Relaxed structures: Si0.3125Ge0.6875/Si0.6875Ge0.3125 on Si(001)

Each layer is strained to the substrate's lattice, and an alloy is one quasirandom cell.

A superlattice of the two layers (Ge50Si46), relaxed in r2SCAN:
96
Lattice="7.682 0 0 0 7.682 0 0 0 33.6519" pbc="T T T"
Si 0.036 0.004 0.689
Ge 3.802 0.026 0.701
Si 0.007 3.836 0.673
Ge 3.838 3.818 0.683
Si 1.894 0.014 2.105
Ge 5.788 0.004 2.085
Ge 1.891 3.827 2.107
Ge 5.794 3.836 2.099
Ge 1.91 5.791 3.504
Ge 5.771 5.767 3.536
Ge 1.927 1.891 3.554
Ge 5.753 1.914 3.561
Ge 0 1.89 5.014
Si 3.838 1.915 4.959
Ge 0.011 5.793 4.985
Ge 3.829 5.764 4.958
Ge 3.836 0.027 6.388
Ge 3.831 3.811 6.384
Ge 0.007 3.853 6.412
Si 0.005 7.67 6.416
Ge 1.895 0.001 7.842
Ge 5.758 3.865 7.844
Ge 5.786 7.656 7.817
Ge 1.921 3.838 7.869
Si 1.938 5.768 9.25
Si 1.886 1.913 9.254
Ge 5.801 1.91 9.258
Si 5.744 5.772 9.253
Ge 3.813 1.909 10.625
Si 3.839 5.774 10.603
Si 0.031 1.913 10.672
Ge 0.002 5.767 10.652
Si 0.006 3.815 12.026
Ge 3.839 3.873 12.018
Si 0.025 0.023 12.057
Ge 3.814 7.649 12.055
Ge 1.895 3.844 13.447
Ge 5.79 3.833 13.442
Ge 5.786 0.007 13.459
Si 1.896 7.68 13.45
Ge 1.942 1.893 14.874
Ge 5.739 1.927 14.922
Ge 1.899 5.789 14.868
Ge 5.783 5.755 14.892
Ge 0.017 1.918 16.339
Si 3.822 1.935 16.318
Ge 3.833 5.744 16.302
Ge 0.008 5.765 16.361
Si 0.006 0.008 17.748
Ge 3.836 0.021 17.732
Si 0.036 3.833 17.736
Si 3.802 3.82 17.696
Si 5.789 0.011 19.095
Ge 5.751 3.828 19.069
Si 1.928 3.854 19.108
Si 1.894 7.667 19.118
Ge 1.92 1.917 20.51
Ge 5.763 1.894 20.528
Si 1.898 5.763 20.476
Ge 5.785 5.785 20.49
Si 0.004 1.936 21.916
Si 3.837 1.884 21.916
Si 0.027 5.745 21.883
Ge 3.812 5.802 21.888
Si 0.005 3.847 23.248
Si 3.835 0.021 23.322
Ge 3.839 3.822 23.272
Ge 0.006 7.676 23.296
Si 1.94 0.003 24.693
Si 5.742 0 24.689
Ge 1.887 3.84 24.689
Ge 5.797 3.843 24.683
Si 1.915 1.896 26.064
Si 5.767 1.9 26.067
Si 1.918 5.788 26.06
Si 5.764 5.785 26.064
Si 0.006 1.904 27.42
Si 3.834 1.937 27.41
Si 3.838 5.745 27.404
Si 0.002 5.78 27.417
Si 0.024 3.841 28.745
Si 0.004 0.002 28.793
Si 3.814 3.846 28.772
Ge 3.837 7.678 28.803
Ge 5.773 3.838 30.131
Si 1.905 3.862 30.139
Si 5.795 0.003 30.159
Si 1.887 7.662 30.177
Ge 1.907 1.929 31.546
Si 1.878 5.754 31.528
Ge 5.775 1.896 31.581
Ge 5.806 5.785 31.563
Si 3.831 1.917 32.936
Ge 3.805 5.767 32.913
Si 0.011 1.919 32.986
Si 0.037 5.762 32.98
